Relaxed surfaces of AgNaBaSiO4 (P-42c)

Miller indices refer to the conventional cell with roughly a = 5.7 Å, c = 7.0 Å. A slab's termination, or an adsorbate's site, needn't be the most stable one. Unless it was free, the lattice is the bulk crystal's, which may come from another functional.

A (101) slab (8 Ag, 8 Ba, 8 Na, 32 O and 8 Si atoms), relaxed in r2SCAN with the first 20 atoms held:
64
Lattice="9.0247 0 0 0 11.4906 0 0 0 24.6613" pbc="T T F"
Ag 8.051 0 11.223
Na 3.538 2.873 11.223
Ag 8.051 5.745 11.223
Na 3.538 8.618 11.223
O 2.329 0.989 11.425
O 2.329 6.734 11.425
O 6.801 3.799 11.474
O 6.801 9.544 11.474
Ba 4.88 0 12.331
Ba 0.368 2.873 12.331
Ba 4.88 5.745 12.331
Ba 0.368 8.618 12.331
O 7.431 0.989 13.236
O 2.959 3.799 13.188
O 7.431 6.734 13.236
O 2.959 9.544 13.188
Ag 1.709 0 13.438
Na 6.222 2.873 13.438
Ag 1.709 5.745 13.438
Na 6.222 8.618 13.438
Ba 4.148 8.499 8.135
Ba 8.516 0.125 8.263
O 6.669 3.719 8.731
O 6.582 9.627 8.745
O 1.776 0.896 8.765
O 2.473 6.826 8.82
Na 0.9 3.071 8.93
Na 0.821 8.211 9.092
Ag 5.836 5.614 9.232
Ag 5.516 0.022 9.262
O 3.455 10.492 9.866
O 8.128 1.952 9.983
O 8.057 7.741 10.039
Si 2.144 0.002 10.084
Si 6.73 2.87 10.1
Si 2.367 5.757 10.101
O 5.382 7.699 10.13
Si 6.743 8.655 10.106
O 1.048 4.794 10.212
O 3.722 4.861 10.189
O 0.875 10.403 10.204
O 5.471 1.833 10.385
O 4.289 7.578 14.276
O 8.712 10.539 14.449
O 4.378 1.954 14.531
O 8.885 4.658 14.458
O 6.038 10.606 14.472
Si 7.393 0.011 14.56
O 1.703 1.995 14.623
Si 3.017 2.91 14.556
Si 7.616 5.748 14.577
Si 3.03 8.615 14.561
O 1.632 7.697 14.678
O 6.305 4.747 14.795
Ag 4.244 5.767 15.399
Ag 3.924 11.36 15.429
Na 8.939 2.465 15.569
Na 8.86 8.816 15.731
O 7.287 1.081 15.842
O 3.178 3.882 15.916
O 7.984 6.642 15.896
O 3.091 9.464 15.931
Ba 1.244 5.87 16.398
Ba 5.612 2.754 16.526
